Relaxed structures: amorphous In14As5Se72Te9

A learned potential made each cell by melting and quenching, and DFT then relaxed it at 0 K.

A cell of the glass, with its volume free (As5In13Se70Te9), relaxed in r2SCAN+rVV10:
97
Lattice="14.3325 0 0 0 14.3325 0 0 0 14.3325" pbc="T T T"
Se 1.549 10.095 0.206
Se 8.014 7.998 0.346
Te 7.84 12.759 0.41
Se 14.244 2.449 0.627
Se 13.824 11.079 0.8
Se 11.958 6.804 0.937
Te 14.133 14.229 1.096
Se 1.758 6.53 1.176
Se 2.331 13.891 1.159
Se 5.033 9.836 1.322
Se 10.956 1.616 1.382
Se 6.114 14.213 1.737
In 12.418 9.109 1.921
Se 6.334 8.013 2.097
Se 11.133 12.416 2.059
In 13.863 5.721 2.28
Se 10.141 10.307 2.264
Se 7.193 5.105 2.414
In 2.039 8.815 2.583
Se 13.871 3.182 2.845
As 9.4 4.308 2.883
Te 9.343 0.573 3.055
Se 3.846 2.411 3.261
Se 2.696 11.205 3.631
Se 5.545 12.809 3.566
Te 1.927 0.844 3.869
Se 3.203 4.577 4.001
Se 13.991 8.923 4.069
Se 9.545 6.317 4.201
Se 11.188 13.455 4.208
Se 3.678 7.553 4.286
Se 0.72 12.097 4.441
Se 8.743 2.596 4.536
Se 13.873 6.66 4.775
Se 7.292 13.18 5.144
Se 8.46 11.109 5.246
Se 13.619 1.003 5.801
Se 12.465 3.867 5.856
Se 6.87 7.55 5.999
Se 3.671 9.115 6.087
Te 11.208 6.083 6.167
Se 3.586 4.403 6.312
Se 1.507 1.553 6.361
Se 11.888 10.204 6.452
Te 6.139 4.337 6.6
Se 0.902 11.962 6.813
Se 5.668 1.785 6.954
Se 10.459 0.378 7.143
Se 8.67 8.214 7.32
As 12.661 13.69 7.371
Se 5.028 7.847 7.515
Se 13.974 10.014 7.451
Se 9.213 4.797 7.627
As 8.295 10.593 7.597
Se 4.865 13.02 7.697
In 10.973 2.836 7.76
As 7.617 1.247 8.192
Se 1.281 6.129 8.267
Se 13.397 6.894 8.391
Se 10.573 10.889 8.381
Se 6.885 13.357 8.871
Se 13.599 0.39 9.315
Se 3.118 12.98 9.255
Se 2.46 7.786 9.407
Se 3.661 3.469 9.784
Se 10.193 6.937 10.242
In 2.881 1.003 10.349
Se 11.569 3.154 10.263
Se 7.62 2.219 10.435
In 12.527 5.562 10.417
As 13.106 12.782 10.696
In 9.072 4.499 10.774
Se 1.216 10.436 10.752
Se 13.701 9.198 11.501
Se 10.054 0.256 11.594
Se 2.961 6.998 11.596
In 1.967 4.314 11.67
Se 0.832 1.771 11.849
Se 6.646 5.505 11.762
Se 0.861 12.519 11.846
In 5.44 3.074 11.989
Te 9.244 10.594 12.04
Se 5.441 11.312 12.191
Se 4.54 0.521 12.341
Se 7.229 12.857 12.274
Te 6.735 9.074 12.381
Te 10.43 8.118 12.515
Se 13.983 5.323 12.56
Se 11.965 13.627 12.654
In 0.815 7.742 13.175
Se 10.139 4.438 13.284
In 9.43 1.876 13.551
Se 4.375 8.657 13.716
In 2.652 1.61 13.817
Se 3.58 4.05 13.81
In 7.717 5.108 14.146
Se 7.003 2.403 14.228

A cell of the glass, with its volume free (As5In15Se74Te9), relaxed in r2SCAN+rVV10:
103
Lattice="14.4227 0 0 0 14.4227 0 0 0 14.4227" pbc="T T T"
Se 7.177 3.192 0.199
Se 10.121 9.617 0.503
Se 1.811 10.095 0.509
Se 9.817 0.99 0.565
Se 4.263 6.827 0.644
Se 5.357 11.058 0.571
Se 12.213 12.983 1.073
Se 8.725 6.38 1.207
Se 8.16 8.599 1.519
In 0.061 11.776 1.591
Se 8.346 12.943 1.65
Se 4.761 0.184 1.867
Se 12.827 6.82 1.993
Te 3.476 4.095 2.269
Te 10.588 11.48 2.289
Se 13.764 3.673 2.538
Se 0.729 1.749 2.559
Te 8.921 1.874 2.866
Se 0.144 7.912 3.121
Se 9.76 5.445 3.248
Se 5.218 8.363 3.389
Se 13.401 9.957 3.397
Te 5.129 2.037 3.509
Se 1.25 13.07 3.649
Se 11.209 7.139 3.773
As 13.852 0.216 3.856
Se 10.269 0.012 4.117
Se 7.22 11.212 4.246
Se 9.111 9.847 4.521
Se 6.41 5.063 4.621
Se 4.514 6.463 4.566
Se 13.65 4.29 4.805
Se 3.982 11.327 5.224
Se 2.376 9.579 5.337
Se 1.232 5.347 5.401
As 5.735 9.722 5.353
In 0.259 11.209 5.518
Se 6.151 0.193 5.678
Se 7.949 6.57 5.667
Se 12.289 12.491 5.765
Se 2.823 3.712 6.026
Se 0.079 1.128 6.144
Se 8.488 2.807 6.132
Se 10.658 3.656 6.156
In 8.985 0.228 6.425
In 10.334 10.966 6.587
Se 2.104 0.097 6.805
Se 12.551 7.682 7.079
Se 0.064 8.958 7.202
Se 5.612 1.516 7.521
Te 6.597 7.518 7.542
Se 8.487 12.397 7.719
Se 1.246 12.51 7.704
Se 10.607 8.73 7.952
In 13.227 13.861 8.027
Se 2.331 3.264 8.318
Se 10.918 0.737 8.47
Te 10.669 4.922 8.468
Se 3.239 6.673 8.605
Se 4.65 14.022 8.688
Se 4.416 10.524 8.891
As 1.237 5.29 8.957
Se 7.268 5.607 9.201
Se 12.788 4.048 9.547
Te 2.251 8.889 9.49
Se 12.403 11.598 9.48
Se 7.924 9.626 9.819
In 10.047 13.032 9.978
Se 14.349 0.486 10.242
Se 3.437 0.394 10.51
Se 14.067 7.796 10.552
Se 5.911 10.728 10.624
Te 7.547 2.032 10.664
As 5.781 6.747 10.684
Se 10.304 7.055 10.849
In 11.702 9.314 10.758
In 12.083 1.711 10.881
Se 7.771 14.037 11.061
Se 1.329 4.246 11.171
Se 1.29 11.256 11.272
Se 9.64 3.268 11.374
Se 9.259 10.73 11.397
Se 4.915 4.745 11.687
In 13.47 12.756 11.784
In 13.447 5.418 12.016
Se 3.146 8.343 12.021
Se 11.186 14.024 12.289
Se 4.575 14.149 12.457
Se 7.288 7.469 12.564
Se 11.165 6.386 12.902
In 0.353 8.913 12.917
In 2.75 5.746 13.015
Se 12.532 10.31 13.125
As 2.444 11.921 13.292
Se 12.876 2.917 13.363
In 5.279 8.871 13.608
Se 0.791 13.524 13.934
In 6.229 5.454 14.011
In 5.085 1.693 14.123
Te 10.469 3.351 14.058
Se 0.431 6.476 14.116
Se 7.335 12.115 14.195
Se 2.838 3.15 14.394

A cell of the glass, with its volume free (As5In13Se70Te9), relaxed in r2SCAN+rVV10:
97
Lattice="14.2464 0 0 0 14.2464 0 0 0 14.2464" pbc="T T T"
Se 4.426 3.072 0.144
Se 1.632 6.212 0.319
Se 7.35 0.329 0.545
Se 13.976 9.61 0.627
Se 11.041 13.837 0.598
Te 13.731 13.548 0.779
Te 13.373 2.877 1.08
Se 12.052 5.041 1.117
Se 9.098 10.863 1.128
As 2.001 9.066 1.19
In 6.448 6.455 1.369
Se 2.905 11.314 1.85
Se 8.948 6.269 2.081
Se 6.529 13.092 2.15
Se 1.534 3.197 2.199
Se 10.169 12.617 2.341
Se 5.134 4.426 2.408
Se 5.874 8.602 2.706
In 8.578 8.853 2.705
Se 4.78 0.166 3.024
Se 7.037 3.064 3.03
Se 13.631 12.868 3.185
Se 13.93 6.663 3.38
Te 12.728 10.199 3.381
Se 9.741 1.373 3.57
Se 1.867 1.567 3.773
Se 3.104 6.552 3.777
Se 3.301 11.046 4.107
Te 1.342 8.46 4.168
Te 10.466 3.688 4.342
Se 12 7.624 4.268
Se 5.907 1.643 4.482
Se 12.877 3.223 5.037
Se 8.055 6.03 5.075
In 5.55 7.128 5.128
Se 9.243 8.835 5.232
Se 9.554 11.195 5.356
Se 8.808 0.442 5.547
Te 1.522 12.454 5.484
Se 11.887 11.305 5.621
In 2.481 4.905 5.809
Se 1.58 2.433 5.933
Se 5.597 9.426 6.469
Se 10.832 0.194 6.724
Se 4.879 5.082 6.719
Se 0.496 6.06 7.113
As 4.301 0.064 7.152
Se 10.952 6.033 7.417
Se 3.217 12.068 7.434
In 12.321 3.743 7.539
Te 8.457 5.621 7.555
Se 13.773 13.645 7.943
Te 7.519 8.846 8.012
Se 11.693 9.258 8.085
Se 6.393 14.066 8.24
Se 10.516 1.873 8.385
Se 2.031 6.893 8.724
Se 3.074 1.238 8.884
In 12.69 11.449 8.951
Se 9.299 12.693 8.991
Se 3.436 5.12 9.315
Se 14.013 3.042 9.451
Se 5.959 7.348 9.57
In 1.697 13.214 9.555
In 12.521 0.782 10.007
Te 7.231 11.426 9.987
Se 11.469 8.471 10.332
Se 0.623 10.731 10.297
Se 6.35 3.179 10.388
Se 4.392 8.805 10.4
In 5.273 0.789 10.578
Se 9.167 8.112 10.563
Se 10.987 12.623 10.646
Se 4.133 12.473 10.885
Se 10.325 4.796 11.096
Se 13.855 6.749 11.54
In 12.944 4.178 11.576
Se 2.642 4.519 11.579
As 9.495 2.594 11.736
Se 0.326 14.149 11.725
Se 8.354 9.988 11.765
As 1.97 6.705 12.243
Se 11.646 1.765 12.418
Se 14.199 11.876 12.366
Se 3.489 1.545 12.613
Se 6.818 13.541 12.656
In 6.318 3.87 12.84
Se 4.769 9.03 12.804
Se 6.849 6.462 13.022
Se 2.615 9.938 13.139
Se 0.559 3.246 13.236
As 4.705 12.317 13.205
In 9.486 5.909 13.621
Se 10.857 8.08 13.635
Se 8.741 3.23 13.956
Se 3.234 14.011 14.097
In 13.259 7.117 14.169

A cell of the glass, with its volume free (As5In15Se74Te9), relaxed in r2SCAN+rVV10:
103
Lattice="14.5276 0 0 0 14.5276 0 0 0 14.5276" pbc="T T T"
Se 9.016 6.084 0.023
Se 14.402 13.453 0.179
Se 14.048 7.121 0.57
Se 12.545 3.587 0.655
In 1.97 0.205 1.07
Se 3.762 8.144 1.131
In 0.592 3.559 1.165
Se 11.751 10.287 1.401
Se 7.361 9.531 1.504
Te 6.799 12.092 1.499
Se 8.786 2.001 1.647
Se 5.263 5.296 1.65
In 4.317 2.89 1.825
Se 1.14 5.999 1.875
Se 5.741 0.708 2.132
Se 8.145 6.619 2.148
Se 2.907 10.075 2.262
Se 11.929 0.387 2.38
Se 3.922 13.824 2.728
Se 9.925 3.618 2.9
As 12.245 2.606 3.018
Se 10.106 9.823 3.01
Se 0.813 1.724 3.151
Se 9.986 7.483 3.337
Se 8.298 12.611 3.692
Se 2.812 2.741 3.988
As 4.819 5.566 4.028
Se 2.531 8.681 4.14
Se 1.158 12.801 4.139
Se 12.657 5.95 4.2
Se 6.105 7.628 4.39
Se 6.258 3.697 4.557
As 0.083 4.622 4.831
Se 7.025 14.104 4.988
As 2.98 14.048 5.083
Se 13.176 9.707 5.156
In 1.099 10.53 5.412
Te 9.467 2.932 5.536
Se 10.548 12.974 5.597
Te 11.931 1.688 5.91
Se 4.628 8.595 5.894
Se 3.991 12.034 5.898
Se 1.285 6.231 6.11
Se 8.488 10.018 6.298
Se 11.845 6.177 6.397
Se 13.638 3.426 6.764
In 5.592 3.244 7.021
Te 6.168 12.833 7.024
In 10.05 8.07 7.051
In 12.13 11.343 7.065
Se 8.124 6.261 7.182
In 13.834 7.89 7.232
Se 14.038 13.168 7.514
Se 9.391 13.789 7.501
Se 1.929 2.389 7.57
Se 1.57 9.471 7.78
Te 6.582 9.402 7.893
Se 4.057 1.441 8.047
Se 8.039 2.54 8.064
Se 4.752 5.519 8.124
In 2.18 4.823 8.562
Se 11.862 9.202 8.663
Te 8.572 4.782 9.213
In 0.721 11.468 9.209
Se 10.551 12.672 9.202
Se 11.566 1.936 9.601
Se 0.222 6.492 9.563
Se 13.218 4.657 9.728
Se 7.918 8.098 9.743
In 12.82 14.145 9.748
Se 4.59 11.362 10.121
Se 2.776 12.845 10.082
In 5.535 4.356 10.418
Se 0.511 0.981 10.887
As 9.839 1.287 11.144
Se 6.414 1.992 11.062
Te 3.935 8.806 11.123
Se 13.486 11.898 11.135
Se 2.832 4.053 11.156
Se 8.486 11.285 11.232
Se 1.504 9.422 11.297
Se 10.839 6.981 11.737
Se 7.282 9.239 11.694
Se 9.821 3.49 12.099
Te 12.55 4.945 12.261
Se 11.865 9.005 12.326
In 1.025 13.258 12.31
Se 5.915 6.059 12.368
Se 7.37 12.898 12.474
Se 14.077 2.273 12.611
Te 3.35 6.105 12.608
Se 10.896 14.268 12.704
Se 0.01 6.619 12.846
Se 6.146 2.11 13.396
Se 1.486 10.553 13.474
Se 3.527 13.744 13.53
Se 10.631 10.298 13.84
Se 3.624 11.396 13.877
In 8.136 3.621 14.179
In 12.553 0.894 14.35
Se 2.61 2.509 14.386
Se 5.669 8.885 14.521
Se 8.605 13.171 14.483

A cell of the glass, with its volume free (As5In13Se70Te9), relaxed in r2SCAN+rVV10:
97
Lattice="14.1919 0 0 0 14.1919 0 0 0 14.1919" pbc="T T T"
Se 2.731 2.229 0.192
Se 5.053 2.47 0.238
In 7.877 8.84 0.185
Se 14.02 3.876 0.329
Se 9.215 11.066 0.689
Se 2.969 6.152 0.771
In 5.482 4.842 1.269
Te 11.805 4.357 1.43
Se 9.651 7.289 1.567
Se 5.969 13.111 1.694
Se 1.321 9.747 1.783
In 11.067 9.498 1.917
Se 3.936 12.025 1.981
Se 6.153 8.201 2.243
Te 1.032 6.363 2.377
Se 2.611 1.46 2.524
Se 7.801 4.504 2.589
Se 12.464 11.612 2.834
Te 0.301 0.821 3.06
Se 10.933 0.834 3.207
Se 9.039 13.624 3.254
In 4.938 10.142 3.463
Se 12.813 8.048 3.591
In 8.105 7.049 3.76
As 14.1 10.134 3.801
Se 13.383 3.141 3.925
Se 4.428 4.491 3.901
Se 6.008 1.456 4.004
Se 1.071 4.471 4.14
Se 2.983 8.704 4.525
Se 9.412 9.635 4.537
As 6.639 3.716 4.595
Se 7.772 0.305 5.079
Se 10.236 5.946 5.115
Se 11.974 0.218 5.242
In 10.87 11.939 5.187
Se 1.845 12.073 5.17
In 4.35 6.687 5.419
Se 3.039 14.082 5.534
Se 5.689 11.371 5.652
In 11.485 8.24 5.921
Se 1.319 1.372 6.026
Se 6.771 7.262 6.078
As 0.737 7.449 6.554
In 7.793 10.101 6.597
Te 10.491 2.64 6.721
In 3.283 10.379 6.721
Se 12.521 10.541 6.724
Se 9.319 4.934 7.043
Se 9.092 12.436 7.174
Se 2.529 5.838 7.26
Te 4.925 2.666 7.351
Se 12.952 6.624 7.542
Se 14.181 3.731 8.043
Se 6.639 0.764 8.097
Se 1.305 9.128 8.204
Se 1.514 1.995 8.407
Se 5.741 4.737 8.385
Se 9.19 8.83 8.528
Se 5.108 9.005 8.516
Se 3.258 12.41 8.578
Se 12.095 2.75 8.679
Se 0.698 12.674 8.677
In 10.843 11.175 8.798
In 3.13 7.479 9.403
Se 12.308 13.425 9.415
Te 8.301 1.907 9.544
Te 4.401 10.882 10.312
Se 4.566 5.169 10.527
Se 12.556 9.976 10.539
As 7.962 9.53 10.555
Se 3.468 0.671 10.746
As 13.797 12.122 10.748
Se 0.719 5.419 10.817
Se 12.654 6.021 10.838
Se 8.957 11.711 10.895
Se 2.154 2.55 11.413
Se 6.639 5.883 11.517
Se 14.158 1.657 11.579
Se 6.678 1.856 11.611
Se 11.342 4.284 11.696
Se 2.672 8.519 11.827
Se 9.331 8.263 12.076
Se 10.719 0.204 12.203
In 10.825 10.645 12.626
Te 3.704 13.141 12.57
Se 1.526 6.698 12.78
Se 8.315 2.785 13.028
Se 5.714 10.217 13.247
Te 6.502 12.594 13.369
Se 12.092 12.923 13.384
Se 10.536 5.441 13.591
Se 5.942 6.771 13.561
Se 13.867 1.576 13.915
Se 9.301 0.926 14.049
Se 12.577 8.822 13.985
Se 0.09 10.459 14.135

A cell of the glass, with its volume free (As5In15Se74Te9), relaxed in r2SCAN+rVV10:
103
Lattice="14.4131 0 0 0 14.4131 0 0 0 14.4131" pbc="T T T"
In 9.702 1.058 0.002
Se 3.485 0.275 0.124
Se 9.821 6.223 0.444
Se 4.469 6.964 0.436
Se 2.783 5.309 0.493
In 5.635 1.74 0.592
Se 11.781 2.737 0.696
Se 9.872 10.611 0.676
As 13.508 8.641 0.824
Se 14.369 14.227 0.913
Se 6.469 6.058 1.32
Se 1.53 8.515 1.271
In 2.289 2.077 1.662
Se 6.962 9.186 1.803
Se 8.457 2.839 1.954
Se 3.449 11.67 2.065
Se 10.231 13.787 2.139
Se 12.966 6.839 2.352
Se 7.372 11.505 2.355
In 12.435 0.763 2.516
Se 4.689 3.301 2.491
As 10.553 3.938 2.481
In 1.126 5.993 2.518
Se 13.555 11.161 2.753
Se 6.413 0.088 3.106
Se 0.425 3.379 3.073
In 1.511 10.134 3.435
Se 10.047 8.695 3.726
Te 5.285 12.211 3.689
As 0.983 13.33 3.684
Se 2.812 0.552 3.885
In 9.081 0.985 3.959
Se 4.955 6.912 4.124
In 12.604 9.132 4.076
Se 11.342 2.509 4.323
Se 4.2 9.138 4.445
In 5.376 2.074 4.772
Se 13.67 0.077 4.867
Se 7.201 7.033 4.942
Te 9.872 11.66 5.034
Se 1.551 6.492 5.195
In 1.621 2.488 5.255
Se 10.912 5.392 5.358
Se 0.443 8.548 5.488
Se 7.825 2.832 5.561
Se 1.758 12.02 5.551
Se 3.726 3.98 5.932
Se 9.999 7.558 5.852
Se 9.498 13.876 6.166
Se 11.898 10.655 6.391
Se 8.134 10.297 6.567
Se 0.302 4.632 6.874
In 13.832 12.468 6.895
Se 5.038 0.486 6.963
Se 6.757 5.87 6.973
Te 4.161 8.993 7.066
Se 4.681 11.447 7.538
Se 1.323 1.289 7.638
Se 12.07 1.397 7.578
In 7.331 1.567 7.789
Te 9.742 5.183 7.797
As 13.332 6.426 7.901
In 3.972 2.653 8.223
Se 13.999 2.714 8.447
Se 0.373 10.514 8.502
Se 7.861 11.48 8.51
Se 6.658 7.51 8.691
Se 12.599 13.914 8.741
Se 6.328 3.534 9.266
Se 11.928 5.057 9.254
Te 10.659 8.923 9.275
Se 2.306 7.244 9.353
Se 3.24 11.912 9.392
Se 9.958 11.275 9.705
Se 8.677 0.43 9.76
Se 0.05 6.89 9.984
Se 2.392 3.551 10.163
Se 10.207 2.181 10.26
Te 8.042 6.018 10.335
Se 4.708 0.612 10.542
Se 13.681 11.084 10.518
Se 4.879 12.693 10.902
Te 3.468 5.682 11.011
Se 9.627 7.813 11.312
Se 0.969 0.135 11.541
In 6.861 1.989 11.587
Se 5.568 9.687 11.665
Se 9.236 3.179 12.211
Se 0.452 9.982 12.157
In 3.038 1.798 12.354
Se 10.837 13.85 12.522
Se 7.105 11.013 12.86
Se 5.16 3.5 12.988
Se 12.888 7.554 13.048
Se 2.261 11.338 12.972
Te 13.889 1.232 13.2
Se 3.741 9.542 13.174
Te 11.575 11.643 13.504
Se 7.285 0.224 13.657
Se 1.061 3.24 13.715
Se 11.774 5.616 13.653
Se 7.744 5.456 13.775
As 8.13 9.21 14.062
